Relaxed surfaces of Ga3AlP4 (P-43m)

Miller indices refer to the conventional cell with roughly a = 5.5 Å. A slab's termination, or an adsorbate's site, needn't be the most stable one. Unless it was free, the lattice is the bulk crystal's, which may come from another functional.

A (110) slab (3 Al, 9 Ga and 12 P atoms), relaxed in r2SCAN+rVV10 with the first 8 atoms held:
24
Lattice="5.4461 0 0 0 7.702 0 0 0 23.5679" pbc="T T F"
Al 0 0 10.821
P 4.084 1.926 10.821
Ga 0 3.851 10.821
P 4.084 5.776 10.821
P 1.362 0 12.747
Ga 2.723 1.926 12.747
P 1.362 3.851 12.746
Ga 2.723 5.777 12.747
P 3.947 1.92 6.781
P 3.947 5.782 6.781
Ga 5.084 0 7.374
Al 5.08 3.851 7.373
Ga 2.757 1.926 8.833
Ga 2.757 5.776 8.833
P 1.388 0 8.9
P 1.389 3.851 8.895
Ga 0.034 0 14.732
P 4.119 1.925 14.663
Al 0.039 3.851 14.743
P 4.119 5.778 14.663
Ga 2.363 1.918 16.174
Ga 2.363 5.784 16.174
P 1.227 0 16.788
P 1.244 3.851 16.775

A (100) slab (3 Al, 9 Ga and 12 P atoms), relaxed in r2SCAN+rVV10:
24
Lattice="5.4461 0 0 0 5.4461 0 0 0 30.2784" pbc="T T F"
Ga 2.723 0 8.052
P 4.256 1.536 8.232
P 1.19 3.91 8.232
Al 0 0 9.66
Ga 2.723 2.723 9.69
P 1.355 1.357 11.056
P 4.091 4.09 11.056
Ga 2.723 0 12.415
Ga 0 2.723 12.418
P 4.083 1.361 13.778
P 1.363 4.085 13.778
Al 0 0 15.139
Ga 2.723 2.723 15.139
P 1.361 1.363 16.5
P 4.085 4.083 16.5
Ga 2.723 0 17.86
Ga 0 2.723 17.864
P 4.09 1.355 19.222
P 1.357 4.091 19.222
Al 0 0 20.618
Ga 2.723 2.723 20.588
P 1.536 1.19 22.046
P 3.91 4.256 22.046
Ga 0 2.723 22.226

A (331) slab (9 Al, 27 Ga and 36 P atoms), relaxed in r2SCAN+rVV10 with the first 24 atoms held:
72
Lattice="7.702 0 0 3.851 16.7862 0 0 0 24.2481" pbc="T T F"
P 0 0 10.718
P 3.851 0 10.719
P 1.925 8.393 10.719
P 5.777 8.393 10.719
Ga 1.926 1.325 11.031
Ga 5.777 1.325 11.031
Al 3.851 9.718 11.031
Ga 7.702 9.718 11.031
P 3.851 5.301 11.968
P 7.702 5.301 11.968
P 5.777 13.694 11.968
P 9.627 13.694 11.968
Ga 1.926 6.626 12.28
Ga 5.777 6.626 12.28
Al 3.851 15.019 12.28
Ga 7.702 15.019 12.28
P 1.926 2.208 13.217
P 5.776 2.208 13.217
P 3.851 10.602 13.218
P 7.702 10.602 13.217
Ga 3.851 3.534 13.53
Al 7.702 3.534 13.53
Ga 5.777 11.927 13.53
Ga 9.628 11.927 13.53
P 3.852 0.805 6.848
P 7.703 0.8 6.822
P 5.772 9.193 6.836
P 9.635 9.193 6.836
Ga 1.921 1.724 7.675
Ga 5.784 1.724 7.675
Ga 3.853 10.12 7.666
Al 7.704 10.124 7.659
P 7.703 6.103 8.019
P 3.852 6.129 8.085
P 5.784 14.526 8.073
P 9.622 14.525 8.071
Ga 1.916 7.387 8.397
Ga 5.788 7.387 8.398
Ga 3.851 15.79 8.401
Al 7.703 15.814 8.437
P 1.921 3.136 9.544
P 5.782 3.136 9.544
P 3.851 11.528 9.543
P 7.702 11.526 9.531
Al 3.852 4.487 9.674
Ga 7.703 4.504 9.654
Ga 5.777 12.885 9.653
Ga 9.628 12.885 9.652
P 1.926 7.591 14.49
P 5.778 7.591 14.491
P 3.852 15.984 14.488
P 7.703 15.988 14.496
Ga 1.927 0.518 14.853
Ga 5.777 0.518 14.852
Ga 3.852 8.904 14.852
Al 7.704 8.911 14.867
Ga 1.926 5.688 15.702
Ga 5.78 5.688 15.702
Ga 3.854 14.091 15.725
Al 7.705 14.052 15.669
P 7.704 4.423 15.844
P 3.853 4.445 15.866
P 5.766 12.826 15.877
P 9.643 12.826 15.877
Al 3.854 2.337 16.858
Ga 7.705 2.336 16.891
Ga 5.769 10.729 16.878
Ga 9.64 10.729 16.878
P 1.925 1.124 17.178
P 5.783 1.124 17.178
P 3.854 9.503 17.178
P 7.705 9.531 17.174

A (311) slab (7 Al, 21 Ga and 28 P atoms), relaxed in r2SCAN+rVV10 with the first 24 atoms held:
56
Lattice="7.702 0 0 3.851 12.7724 0 0 0 24.2034" pbc="T T F"
Ga 1.926 5.225 10.254
Ga 5.777 5.225 10.254
Ga 3.851 11.611 10.254
Al 7.702 11.611 10.254
P 3.851 1.162 10.665
P 7.702 1.161 10.665
P 5.777 7.547 10.664
P 9.627 7.547 10.664
Ga 1.926 1.742 11.896
Ga 5.777 1.742 11.896
Al 3.851 8.128 11.896
Ga 7.702 8.128 11.896
P 1.926 4.064 12.306
P 5.776 4.064 12.306
P 7.702 10.45 12.307
P 3.851 10.451 12.307
Ga 3.851 4.644 13.538
Al 7.702 4.644 13.538
Ga 5.777 11.031 13.538
Ga 9.628 11.031 13.538
P 1.925 0.58 13.949
P 5.777 0.58 13.949
P 3.851 6.967 13.949
P 7.702 6.967 13.949
P 1.94 1.897 7.223
P 5.752 1.882 7.19
P 3.815 8.285 7.164
P 7.726 8.299 7.197
Ga 6.984 6.172 7.434
Ga 5.066 12.546 7.449
Al 4.486 6.142 7.461
Ga 10.304 12.525 7.473
Ga 3.863 2.215 8.506
Al 7.682 2.333 8.493
Ga 9.635 8.609 8.501
Ga 5.755 8.706 8.468
P 3.828 4.572 9.054
P 7.724 4.635 9.053
P 5.792 11 9.055
P 9.611 10.958 9.061
Ga 7.751 0.976 15.221
Ga 5.827 7.372 15.217
Ga 9.564 7.503 15.249
Al 3.787 1.133 15.26
P 7.701 3.316 15.558
P 5.77 9.696 15.568
P 3.853 3.558 15.72
P 9.626 9.931 15.716
Ga 1.8 4.456 16.432
Ga 7.578 10.833 16.416
Ga 5.904 4.437 16.45
Al 3.977 10.825 16.452
P 3.064 0.051 17.322
P 6.563 6.437 17.348
P 8.834 6.45 17.338
P 0.79 0.063 17.352

A (110) slab (6 Al, 18 Ga and 24 P atoms), relaxed in r2SCAN+rVV10:
48
Lattice="7.702 0 0 0 10.8923 0 0 0 25.4938" pbc="T T F"
P 0 9.628 6.755
P 3.851 9.603 6.784
Ga 1.912 8.572 7.395
Ga 5.79 8.572 7.395
P 1.93 1.439 8.664
P 5.772 1.439 8.664
Ga 0 0.119 8.755
Al 3.851 0.097 8.762
P 1.919 6.716 8.856
P 5.783 6.716 8.856
Al 3.851 5.55 9.344
Ga 0 5.555 9.369
Ga 1.93 2.502 10.691
Ga 5.772 2.502 10.691
P 0 9.491 10.71
P 3.851 9.496 10.715
P 0 3.894 10.912
P 3.851 3.899 10.904
Ga 1.925 8.151 10.903
Ga 5.777 8.151 10.903
P 1.925 1.26 12.73
P 5.777 1.26 12.73
Al 0 10.777 12.682
Ga 3.851 10.782 12.688
Al 0 5.331 12.812
Ga 3.851 5.336 12.806
P 1.925 6.707 12.764
P 5.777 6.707 12.764
Ga 1.925 2.705 14.59
Ga 5.777 2.705 14.59
P 0 9.34 14.582
P 3.851 9.345 14.59
P 0 4.045 14.784
P 3.851 4.05 14.779
Ga 1.93 7.948 14.802
Ga 5.772 7.948 14.802
Ga 0 0.109 16.125
Al 3.851 0.104 16.15
P 1.919 1.27 16.638
P 5.783 1.27 16.638
Al 3.851 5.543 16.732
Ga 0 5.565 16.739
P 1.93 6.885 16.83
P 5.772 6.885 16.83
Ga 1.912 3.126 18.098
Ga 5.79 3.126 18.098
P 0 4.182 18.739
P 3.851 4.157 18.709

A (310) slab (12 Al, 36 Ga and 48 P atoms), relaxed in r2SCAN+rVV10:
96
Lattice="10.8923 0 0 0 17.2222 0 0 0 24.2737" pbc="T T F"
P 4.677 4.563 7.084
P 4.682 13.168 7.086
Ga 2.173 0.582 7.622
P 1.326 2.682 7.631
P 6.309 3.085 7.603
Ga 2.154 9.203 7.617
P 1.314 11.316 7.61
P 6.294 11.669 7.589
Al 5.179 6.487 8.244
Ga 5.177 15.076 8.242
Ga 0.457 16.155 8.244
Al 0.419 7.532 8.263
P 9.398 0.068 8.499
P 9.365 8.694 8.486
Ga 2.884 4.106 8.64
P 4.187 8.577 8.617
Ga 2.87 12.715 8.644
P 4.189 17.155 8.628
Ga 7.753 4.139 9.025
Ga 7.752 12.735 8.997
Al 10.863 1.745 9.348
Ga 10.859 10.36 9.331
Al 5.477 1.794 9.466
P 1.495 5.906 9.538
Ga 5.483 10.411 9.492
P 1.507 14.528 9.543
P 6.898 6.147 9.72
P 6.902 14.738 9.715
P 9.533 3.454 10.342
P 9.525 12.062 10.326
Ga 2.802 7.711 10.436
Ga 8.312 7.903 10.399
Ga 8.313 16.506 10.395
P 4.11 3.395 10.525
P 4.104 12.012 10.528
Ga 2.803 16.322 10.458
P 1.371 0.877 11.16
P 6.814 0.917 11.227
P 1.372 9.478 11.153
P 6.813 9.533 11.247
Al 0.051 13.751 11.243
Ga 0.056 5.138 11.26
Ga 5.483 5.135 11.382
Al 5.491 13.748 11.379
Ga 8.159 2.628 12.111
P 9.6 6.89 12.09
Ga 8.158 11.251 12.114
P 9.592 15.5 12.095
Ga 2.713 2.538 12.162
P 4.146 6.889 12.179
Ga 2.712 11.138 12.159
P 4.154 15.499 12.184
Ga 0.036 0.032 12.892
Al 0.045 8.641 12.895
Ga 5.502 0.029 13.014
P 1.368 4.25 13.046
Al 5.497 8.638 13.031
P 1.367 12.856 13.027
P 6.817 4.289 13.114
P 6.818 12.911 13.121
P 9.556 1.771 13.749
P 9.55 10.377 13.746
Ga 8.249 6.066 13.816
Ga 8.249 14.678 13.838
P 4.087 1.713 13.932
Ga 2.867 5.883 13.878
P 4.079 10.327 13.947
Ga 2.866 14.486 13.875
P 1.455 7.651 14.558
P 1.452 16.242 14.554
P 6.954 7.861 14.731
P 6.942 16.483 14.735
Al 0.031 3.372 14.808
Ga 0.037 11.978 14.782
Al 5.416 3.421 14.926
Ga 5.413 12.029 14.942
Ga 2.307 1.027 15.249
Ga 2.306 9.654 15.277
Ga 8.33 1.061 15.633
P 9.636 5.234 15.646
Ga 8.316 9.674 15.629
P 9.634 13.812 15.656
P 3.952 5.098 15.774
P 3.918 13.695 15.788
Ga 5.903 6.234 16.03
Ga 10.623 7.313 16.032
Al 5.865 14.857 16.011
Al 10.625 15.902 16.03
P 6.772 2.485 16.642
P 0.862 2.082 16.671
Ga 7.619 4.585 16.651
P 0.848 10.72 16.684
P 6.76 11.073 16.664
Ga 7.6 13.186 16.656
P 10.123 0.603 17.189
P 10.128 9.221 17.187
